Relaxed structures: P63/mmc Ti(10-10) on P42/mnm ZnSb2O6(101)

7 cells of Ti(10-10) on 2 of ZnSb2O6(101), with [0001] along [010]; the film is strained by +1.5% and +0.7% in the plane and −1.0% along its normal. The learned potential PET-MAD placed the film on the substrate, for up to three pairs of terminations. DFT then relaxed up to 6 Å on each side of the interface, with the rest of the substrate held and the rest of the film rigid, and the same atoms of each slab alone.

The interface (O120Sb40Ti70Zn20), relaxed in r2SCAN+rVV10:
250
Lattice="4.6675 0 0 0 20.8094 0 0 0 46.08" pbc="T T F"
O 4.125 0.26 6.646
O 4.125 10.665 6.646
O 1.108 3.724 6.805
O 1.108 14.129 6.805
Zn 0.16 2.076 7.05
Zn 0.16 12.481 7.05
O 3.808 7.935 7.997
O 3.808 18.339 7.997
O 3.279 2.698 8.215
Sb 4.586 9.723 8.22
O 3.279 13.103 8.215
Sb 4.586 20.128 8.22
Sb 2.13 4.41 8.257
O 1.391 6.194 8.262
Sb 2.13 14.815 8.257
O 1.391 16.599 8.262
O 1.143 0.91 8.394
O 1.143 11.314 8.394
O 3.724 5.131 9.24
O 3.724 15.536 9.24
Sb 4.66 6.895 9.469
Sb 4.66 17.299 9.469
O 0.959 8.677 9.586
O 3.366 10.377 9.578
O 0.959 19.082 9.586
O 3.366 20.781 9.578
Sb 2.384 1.681 9.677
Sb 2.384 12.085 9.677
O 1.4 3.418 9.781
O 1.4 13.822 9.781
O 3.275 7.452 10.84
O 3.275 17.856 10.84
O 3.745 2.321 10.93
O 3.745 12.726 10.93
Zn 4.654 4.18 11.008
O 0.921 5.992 11.03
Zn 2.319 9.288 10.984
Zn 4.654 14.585 11.008
O 0.921 16.397 11.03
Zn 2.319 19.693 10.984
O 1.42 0.755 11.134
O 1.42 11.16 11.134
O 3.21 4.779 12.265
O 3.774 9.972 12.289
O 3.21 15.183 12.265
O 3.774 20.377 12.289
Sb 0 1.361 12.372
Sb 2.334 6.563 12.372
Sb 0 11.766 12.372
Sb 2.334 16.968 12.372
O 0.93 3.102 12.539
O 1.404 8.304 12.539
O 0.93 13.507 12.539
O 1.404 18.709 12.539
O 3.264 2.036 13.604
O 3.737 7.238 13.604
O 3.264 12.441 13.604
O 3.737 17.643 13.604
Sb 2.334 3.777 13.77
Sb 0 8.979 13.77
Sb 2.334 14.182 13.77
Sb 0 19.384 13.77
O 0.885 0.364 13.862
O 1.449 5.567 13.862
O 0.885 10.769 13.862
O 1.449 15.972 13.862
O 3.737 4.361 15.048
O 3.264 9.564 15.048
O 3.737 14.766 15.048
O 3.264 19.968 15.048
Zn 2.334 1.015 15.157
Zn 0 6.217 15.157
Zn 2.334 11.419 15.157
Zn 0 16.622 15.157
O 1.404 2.87 15.266
O 0.93 8.073 15.266
O 1.404 13.275 15.266
O 0.93 18.477 15.266
O 3.783 1.665 16.452
Sb 0 3.455 16.543
O 3.218 6.867 16.452
Sb 2.334 8.657 16.543
O 3.783 12.069 16.452
Sb 0 13.859 16.543
O 3.218 17.272 16.452
Sb 2.334 19.062 16.543
O 0.93 5.196 16.71
O 1.404 10.398 16.71
O 0.93 15.6 16.71
O 1.404 20.803 16.71
O 3.264 4.13 17.775
O 3.737 9.332 17.775
O 3.264 14.535 17.775
O 3.737 19.737 17.775
Sb 0 0.668 17.942
Sb 2.334 5.871 17.942
Sb 0 11.073 17.942
Sb 2.334 16.275 17.942
O 0.885 2.458 18.033
O 1.449 7.661 18.033
O 0.885 12.863 18.033
O 1.449 18.065 18.033
O 3.264 1.253 19.219
O 3.737 6.455 19.219
O 3.264 11.658 19.219
O 3.737 16.86 19.219
Zn 2.334 3.108 19.328
Zn 0 8.311 19.328
Zn 2.334 13.513 19.328
Zn 0 18.715 19.328
O 1.404 4.964 19.438
O 0.93 10.166 19.438
O 1.404 15.369 19.438
O 0.93 20.571 19.438
O 3.783 3.759 20.624
O 3.218 8.961 20.624
O 3.783 14.163 20.624
O 3.218 19.366 20.624
Sb 2.334 0.346 20.715
Sb 0 5.549 20.715
Sb 2.334 10.751 20.715
Sb 0 15.953 20.715
O 1.404 2.087 20.882
O 0.93 7.29 20.882
O 1.404 12.492 20.882
O 0.93 17.694 20.882
O 3.737 1.021 21.947
O 3.264 6.224 21.947
O 3.737 11.426 21.947
O 3.264 16.628 21.947
Sb 4.647 2.755 22.118
Sb 2.341 7.949 22.082
Sb 0.01 13.158 22.1
Sb 2.33 18.389 22.107
O 0.859 4.541 22.239
O 1.457 9.739 22.207
O 0.891 14.951 22.204
O 1.458 20.178 22.244
O 3.699 8.529 23.441
Zn 2.372 15.609 23.411
O 3.776 18.997 23.359
Zn 4.629 0.017 23.544
O 3.228 3.311 23.462
Zn 2.358 5.151 23.473
O 1.406 6.984 23.525
Zn 0.043 10.37 23.455
O 3.369 13.738 23.485
O 0.976 12.257 23.594
O 0.849 1.846 23.683
O 1.453 17.532 23.677
O 3.851 16.257 24.67
O 3.764 5.844 24.797
Sb 0.063 7.576 24.799
O 3.39 10.918 24.809
O 3.048 0.617 24.87
Sb 2.345 12.808 24.916
Sb 4.628 18.062 24.86
Sb 2.248 2.421 24.955
O 1.083 9.261 24.999
O 1.584 14.787 25.026
O 1.381 4.181 25.159
O 0.768 19.834 25.342
O 3.09 18.559 25.987
Sb 4.652 15.058 26.064
O 3.671 2.968 26.241
O 0.992 6.678 26.249
Sb 2.46 9.958 26.258
Sb 4.611 4.827 26.385
O 3.59 8.286 26.375
O 0.58 16.989 26.548
Sb 2.336 20.476 26.483
O 1.304 1.583 26.626
Zn 2.408 6.181 27.368
Zn 2.244 17.514 27.353
Ti 4.563 2.186 27.93
O 3.236 15.847 28.047
O 3.16 12.908 28.178
O 0.56 19.035 28.231
Ti 4.214 8.112 28.385
O 1.507 8.358 28.442
O 1.232 11.272 28.537
Ti 4.479 17.27 28.65
Ti 4.077 11.388 28.845
Ti 4.05 20.329 28.803
O 3.228 3.139 29.045
Ti 4.077 5.275 29.012
Ti 4.105 14.331 29.017
Ti 1.632 4.14 29.442
Ti 2.162 1.42 29.602
Ti 1.733 12.866 29.554
Ti 1.974 15.996 29.609
Ti 1.951 18.953 29.631
Ti 1.695 9.787 29.697
Ti 1.8 6.923 29.78
Ti 4.056 3.44 31
Ti 4.077 9.615 31.213
Ti 4.295 0.689 31.306
Ti 4.163 6.76 31.302
Ti 4.196 12.608 31.39
Ti 4.249 15.693 31.384
Ti 4.194 18.584 31.361
Ti 1.869 5.214 32.046
Ti 1.894 14.217 32.039
Ti 1.848 11.194 32.137
Ti 1.882 17.196 32.149
Ti 1.907 20.144 32.111
Ti 1.813 2.259 32.16
Ti 1.812 8.22 32.192
Ti 4.189 2.247 33.826
Ti 4.189 5.22 33.826
Ti 4.189 8.192 33.826
Ti 4.189 11.165 33.826
Ti 4.189 14.138 33.826
Ti 4.189 17.111 33.826
Ti 4.189 20.083 33.826
Ti 1.857 0.766 34.629
Ti 1.857 3.738 34.629
Ti 1.857 6.711 34.629
Ti 1.857 9.684 34.629
Ti 1.857 12.657 34.629
Ti 1.857 15.629 34.629
Ti 1.857 18.602 34.629
Ti 4.18 0.755 36.339
Ti 4.18 3.728 36.339
Ti 4.18 6.7 36.339
Ti 4.18 9.673 36.339
Ti 4.18 12.646 36.339
Ti 4.18 15.619 36.339
Ti 4.18 18.592 36.339
Ti 1.849 2.247 37.11
Ti 1.849 5.22 37.11
Ti 1.849 8.193 37.11
Ti 1.849 11.166 37.11
Ti 1.849 14.138 37.11
Ti 1.849 17.111 37.11
Ti 1.849 20.084 37.11
Ti 4.182 2.229 38.713
Ti 4.182 5.201 38.713
Ti 4.182 8.174 38.713
Ti 4.182 11.147 38.713
Ti 4.182 14.12 38.713
Ti 4.182 17.093 38.713
Ti 4.182 20.065 38.713
Ti 1.845 0.751 39.475
Ti 1.845 3.724 39.475
Ti 1.845 6.696 39.475
Ti 1.845 9.669 39.475
Ti 1.845 12.642 39.475
Ti 1.845 15.615 39.475
Ti 1.845 18.587 39.475

The strained slab of P63/mmc Ti(10-10) alone (Ti70), relaxed in r2SCAN+rVV10:
70
Lattice="4.6675 0 0 0 20.8094 0 0 0 24" pbc="T T F"
Ti 4.244 2.122 6.672
Ti 4.242 5.099 6.671
Ti 4.244 8.07 6.672
Ti 4.243 11.042 6.671
Ti 4.243 14.018 6.672
Ti 4.243 16.986 6.671
Ti 4.243 19.964 6.672
Ti 1.911 0.642 7.451
Ti 1.913 3.615 7.453
Ti 1.912 6.588 7.452
Ti 1.912 9.56 7.452
Ti 1.912 12.533 7.453
Ti 1.912 15.506 7.452
Ti 1.912 18.479 7.453
Ti 4.245 0.633 9.086
Ti 4.247 3.606 9.085
Ti 4.246 6.579 9.086
Ti 4.246 9.552 9.085
Ti 4.246 12.524 9.085
Ti 4.246 15.497 9.086
Ti 4.246 18.47 9.085
Ti 1.913 2.125 9.881
Ti 1.914 5.097 9.881
Ti 1.913 8.07 9.881
Ti 1.913 11.043 9.881
Ti 1.913 14.016 9.881
Ti 1.913 16.988 9.881
Ti 1.912 19.961 9.881
Ti 4.248 2.118 11.596
Ti 4.248 5.091 11.596
Ti 4.248 8.064 11.596
Ti 4.248 11.037 11.596
Ti 4.248 14.009 11.596
Ti 4.248 16.982 11.596
Ti 4.248 19.955 11.596
Ti 1.916 0.637 12.399
Ti 1.916 3.61 12.399
Ti 1.916 6.583 12.399
Ti 1.916 9.556 12.399
Ti 1.916 12.528 12.399
Ti 1.916 15.501 12.399
Ti 1.916 18.474 12.399
Ti 4.24 0.627 14.109
Ti 4.24 3.6 14.109
Ti 4.24 6.572 14.109
Ti 4.24 9.545 14.109
Ti 4.24 12.518 14.109
Ti 4.24 15.491 14.109
Ti 4.24 18.463 14.109
Ti 1.908 2.119 14.881
Ti 1.908 5.092 14.881
Ti 1.908 8.065 14.881
Ti 1.908 11.037 14.881
Ti 1.908 14.01 14.881
Ti 1.908 16.983 14.881
Ti 1.908 19.956 14.881
Ti 4.241 2.1 16.483
Ti 4.241 5.073 16.483
Ti 4.241 8.046 16.483
Ti 4.241 11.019 16.483
Ti 4.241 13.991 16.483
Ti 4.241 16.964 16.483
Ti 4.241 19.937 16.483
Ti 1.905 0.623 17.246
Ti 1.905 3.595 17.246
Ti 1.905 6.568 17.246
Ti 1.905 9.541 17.246
Ti 1.905 12.514 17.246
Ti 1.905 15.486 17.246
Ti 1.905 18.459 17.246
